Relaxed structures: KNaPdS2

Films of KNaPdS2 with (010) faces were cut to different thicknesses. Each has the bulk's composition, and bare surfaces. Indices refer to the conventional cell of the ordered crystal (Cmc21). The in-plane lattice was held at the bulk's, and all atoms relaxed.

KNaPdS2 (Cmc21), relaxed in HSE06:
{"group": "Cmc2_1", "cell": {"a": 3.6, "b": 11.17, "c": 11.193}, "sites": [["K", "4a", 0, 0.171, 0.9995], ["Na", "4a", 0, 0.4276, 0.7923], ["Pd", "4a", 0, 0.1335, 0.6665], ["S", "4a", 0, 0.2784, 0.2728], ["S", "4a", 0, 0.452, 0.0596]]}

The (010) surface of KNaPdS2 (Cmc21), 5.5 Å film, relaxed in HSE06:
10
Lattice="11.2025 0 0 0 3.6006 0 0 0 17.8164" pbc="T T F"
K 4.617 1.8 6.286
S 2.388 0 7.437
S 6.776 0 7.572
Na 10.103 0 8.429
Pd 1.778 1.8 8.839
Pd 7.379 1.8 8.977
Na 4.502 0 9.387
S 1.174 0 10.245
S 7.99 0 10.379
K 10.218 1.8 11.53

The (010) surface of KNaPdS2 (Cmc21), 5.5 Å film, relaxed in PBEsol:
10
Lattice="11.0787 0 0 0 3.5943 0 0 0 17.8164" pbc="T T F"
K 4.557 1.797 6.378
S 2.313 0 7.449
S 6.747 0 7.555
Na 10.004 0 8.359
Pd 1.758 1.797 8.854
Pd 7.297 1.797 8.962
Na 4.464 0 9.457
S 1.208 0 10.261
S 7.852 0 10.367
K 10.096 1.797 11.438

The (010) surface of KNaPdS2 (Cmc21), 5.5 Å film, relaxed in r2SCAN:
10
Lattice="11.166 0 0 0 3.6097 0 0 0 17.8164" pbc="T T F"
K 4.597 1.805 6.297
S 2.356 0 7.426
S 6.777 0 7.544
Na 10.076 0 8.402
Pd 1.772 1.805 8.848
Pd 7.355 1.805 8.969
Na 4.493 0 9.415
S 1.194 0 10.272
S 7.939 0 10.391
K 10.18 1.805 11.52

The (010) surface of KNaPdS2 (Cmc21), 11.0 Å film, relaxed in HSE06:
20
Lattice="11.2025 0 0 0 3.6006 0 0 0 23.3141" pbc="T T F"
S 2.998 0 6.665
K 5.32 1.8 6.833
Pd 1.751 1.8 7.515
S 0.55 0 8.456
Na 9.158 0 8.451
S 6.494 0 9.14
Na 3.17 0 9.533
Pd 7.569 1.8 10.248
K 0.055 1.8 10.914
S 8.656 0 11.358
S 3.055 1.8 11.956
K 5.656 0 12.4
Pd 1.967 0 13.066
Na 8.771 1.8 13.781
S 0.893 1.8 14.174
Na 3.557 1.8 14.863
S 6.152 1.8 14.858
Pd 7.352 0 15.799
K 10.922 0 16.481
S 8.6 1.8 16.65

The (010) surface of KNaPdS2 (Cmc21), 11.0 Å film, relaxed in PBEsol:
20
Lattice="11.0787 0 0 0 3.5943 0 0 0 23.3141" pbc="T T F"
S 2.969 0 6.698
K 5.265 1.797 6.904
Pd 1.757 1.797 7.563
S 0.57 0 8.486
Na 9.04 0 8.46
S 6.349 0 9.199
Na 3.183 0 9.58
Pd 7.456 1.797 10.252
K 0.065 1.797 10.897
S 8.564 0 11.317
S 3.025 1.797 11.997
K 5.604 0 12.417
Pd 1.916 0 13.062
Na 8.722 1.797 13.734
S 0.809 1.797 14.116
S 6.11 1.797 14.828
Na 3.5 1.797 14.854
Pd 7.297 0 15.751
K 10.804 0 16.41
S 8.508 1.797 16.617

The (010) surface of KNaPdS2 (Cmc21), 11.0 Å film, relaxed in r2SCAN:
20
Lattice="11.166 0 0 0 3.6097 0 0 0 23.3141" pbc="T T F"
S 2.999 0 6.655
K 5.324 1.805 6.836
Pd 1.763 1.805 7.531
S 0.553 0 8.477
Na 9.109 0 8.494
S 6.416 0 9.169
Na 3.186 0 9.536
Pd 7.525 1.805 10.264
K 0.06 1.805 10.92
S 8.638 0 11.365
S 3.055 1.805 11.949
K 5.643 0 12.395
Pd 1.942 0 13.05
Na 8.769 1.805 13.779
S 0.833 1.805 14.145
Na 3.526 1.805 14.82
S 6.136 1.805 14.837
Pd 7.346 0 15.784
K 10.907 0 16.478
S 8.582 1.805 16.659

The (010) surface of KNaPdS2 (Cmc21), 16.5 Å film, relaxed in HSE06:
30
Lattice="11.2025 0 0 0 3.6006 0 0 0 28.8119" pbc="T T F"
S 3.006 0 6.638
K 5.319 1.8 6.808
Pd 1.74 1.8 7.455
S 0.515 0 8.359
Na 9.118 0 8.42
S 6.456 0 9.133
Na 3.15 0 9.514
Pd 7.532 1.8 10.234
K 0.055 1.8 10.801
S 8.631 0 11.33
S 3.089 1.8 11.958
K 5.621 0 12.424
Pd 1.907 0 12.955
Na 8.932 1.8 13.652
S 0.71 1.8 13.919
S 6.312 1.8 14.893
Na 3.331 1.8 15.16
Pd 7.508 0 15.857
K 0.019 0 16.388
S 8.691 1.8 16.853
S 3.029 0 17.482
K 5.656 1.8 18.011
Pd 1.931 1.8 18.578
Na 8.752 0 19.298
S 0.855 0 19.679
Na 3.516 0 20.392
S 6.116 0 20.452
Pd 7.341 1.8 21.356
K 10.921 1.8 22.004
S 8.607 0 22.174

The (010) surface of KNaPdS2 (Cmc21), 16.5 Å film, relaxed in PBEsol:
30
Lattice="11.0787 0 0 0 3.5943 0 0 0 28.8119" pbc="T T F"
S 2.981 0 6.713
K 5.267 1.797 6.929
Pd 1.746 1.797 7.542
S 0.534 0 8.426
Na 8.999 0 8.473
S 6.317 0 9.239
Na 3.153 0 9.601
Pd 7.427 1.797 10.287
K 0.064 1.797 10.826
S 8.545 0 11.34
S 3.069 1.797 12.027
K 5.569 0 12.471
Pd 1.878 0 12.979
Na 8.826 1.797 13.664
S 0.679 1.797 13.91
S 6.218 1.797 14.902
Na 3.287 1.797 15.148
Pd 7.418 0 15.833
K 0.029 0 16.341
S 8.608 1.797 16.785
S 3.005 0 17.472
K 5.603 1.797 17.986
Pd 1.888 1.797 18.525
Na 8.692 0 19.211
S 0.778 0 19.573
Na 3.46 0 20.339
S 6.073 0 20.386
Pd 7.286 1.797 21.27
K 10.806 1.797 21.882
S 8.521 0 22.098

The (010) surface of KNaPdS2 (Cmc21), 16.5 Å film, relaxed in r2SCAN:
30
Lattice="11.166 0 0 0 3.6097 0 0 0 28.8119" pbc="T T F"
S 3.013 0 6.651
K 5.327 1.805 6.839
Pd 1.752 1.805 7.489
S 0.516 0 8.394
Na 9.069 0 8.485
S 6.383 0 9.189
Na 3.159 0 9.537
Pd 7.494 1.805 10.276
K 0.063 1.805 10.825
S 8.62 0 11.364
S 3.089 1.805 11.964
K 5.604 0 12.43
Pd 1.895 0 12.96
Na 8.896 1.805 13.678
S 0.688 1.805 13.929
S 6.271 1.805 14.882
Na 3.313 1.805 15.134
Pd 7.478 0 15.852
K 0.021 0 16.382
S 8.672 1.805 16.848
S 3.037 0 17.448
K 5.646 1.805 17.987
Pd 1.911 1.805 18.536
Na 8.742 0 19.274
S 0.8 0 19.623
Na 3.486 0 20.327
S 6.099 0 20.418
Pd 7.335 1.805 21.323
K 10.91 1.805 21.972
S 8.596 0 22.161

The (010) surface of KNaPdS2 (Cmc21), 22.0 Å film, relaxed in HSE06:
40
Lattice="11.2025 0 0 0 3.6006 0 0 0 34.3096" pbc="T T F"
S 2.999 0 6.598
K 5.31 1.8 6.777
Pd 1.728 1.8 7.411
S 0.501 0 8.311
Na 9.106 0 8.381
S 6.454 0 9.101
Na 3.136 0 9.472
Pd 7.527 1.8 10.206
K 0.048 1.8 10.755
S 8.622 0 11.306
S 3.092 1.8 11.89
K 5.605 0 12.393
Pd 1.92 0 12.895
Na 8.909 1.8 13.614
S 0.726 1.8 13.86
S 6.269 1.8 14.877
Na 3.312 1.8 15.184
Pd 7.474 0 15.825
K 0.029 0 16.287
S 8.676 1.8 16.795
S 3.075 0 17.515
K 5.63 1.8 18.023
Pd 1.873 1.8 18.484
Na 8.914 0 19.126
S 0.668 0 19.433
S 6.327 0 20.45
Na 3.308 0 20.696
Pd 7.521 1.8 21.414
K 0.004 1.8 21.917
S 8.693 0 22.42
S 3.021 1.8 23.004
K 5.649 0 23.555
Pd 1.925 0 24.103
Na 8.737 1.8 24.838
S 0.853 1.8 25.209
Na 3.505 1.8 25.929
S 6.103 1.8 25.998
Pd 7.329 0 26.899
K 10.912 0 27.533
S 8.6 1.8 27.711

The (010) surface of KNaPdS2 (Cmc21), 22.0 Å film, relaxed in PBEsol:
40
Lattice="11.0787 0 0 0 3.5943 0 0 0 34.3096" pbc="T T F"
S 2.974 0 6.714
K 5.259 1.797 6.933
Pd 1.736 1.797 7.537
S 0.521 0 8.418
Na 8.987 0 8.474
S 6.309 0 9.245
Na 3.144 0 9.599
Pd 7.417 1.797 10.294
K 0.055 1.797 10.818
S 8.535 0 11.348
S 3.072 1.797 12.013
K 5.558 0 12.484
Pd 1.882 0 12.962
Na 8.808 1.797 13.664
S 0.68 1.797 13.886
S 6.198 1.797 14.925
Na 3.269 1.797 15.188
Pd 7.398 0 15.852
K 0.035 0 16.287
S 8.596 1.797 16.792
S 3.057 0 17.517
K 5.574 1.797 18.023
Pd 1.859 1.797 18.458
Na 8.808 0 19.122
S 0.659 0 19.385
S 6.219 0 20.424
Na 3.268 0 20.646
Pd 7.422 1.797 21.347
K 0.019 1.797 21.825
S 8.612 0 22.297
S 2.996 1.797 22.962
K 5.595 0 23.492
Pd 1.878 0 24.015
Na 8.683 1.797 24.71
S 0.769 1.797 25.065
Na 3.447 1.797 25.836
S 6.061 1.797 25.892
Pd 7.275 0 26.772
K 10.799 0 27.377
S 8.513 1.797 27.596

The (010) surface of KNaPdS2 (Cmc21), 22.0 Å film, relaxed in r2SCAN:
40
Lattice="11.166 0 0 0 3.6097 0 0 0 34.3096" pbc="T T F"
S 3.007 0 6.631
K 5.321 1.805 6.824
Pd 1.743 1.805 7.465
S 0.504 0 8.367
Na 9.058 0 8.468
S 6.377 0 9.175
Na 3.15 0 9.515
Pd 7.486 1.805 10.265
K 0.056 1.805 10.798
S 8.61 0 11.354
S 3.092 1.805 11.924
K 5.592 0 12.421
Pd 1.902 0 12.923
Na 8.876 1.805 13.659
S 0.695 1.805 13.887
S 6.243 1.805 14.884
Na 3.293 1.805 15.163
Pd 7.452 0 15.845
K 0.029 0 16.305
S 8.659 1.805 16.824
S 3.076 0 17.485
K 5.612 1.805 18.005
Pd 1.869 1.805 18.465
Na 8.876 0 19.146
S 0.66 0 19.426
S 6.278 0 20.422
Na 3.293 0 20.651
Pd 7.485 1.805 21.387
K 0.009 1.805 21.889
S 8.675 0 22.385
S 3.027 1.805 22.955
K 5.639 0 23.511
Pd 1.903 0 24.044
Na 8.733 1.805 24.795
S 0.794 1.805 25.134
Na 3.475 1.805 25.841
S 6.087 1.805 25.942
Pd 7.326 0 26.845
K 10.904 0 27.485
S 8.59 1.805 27.679
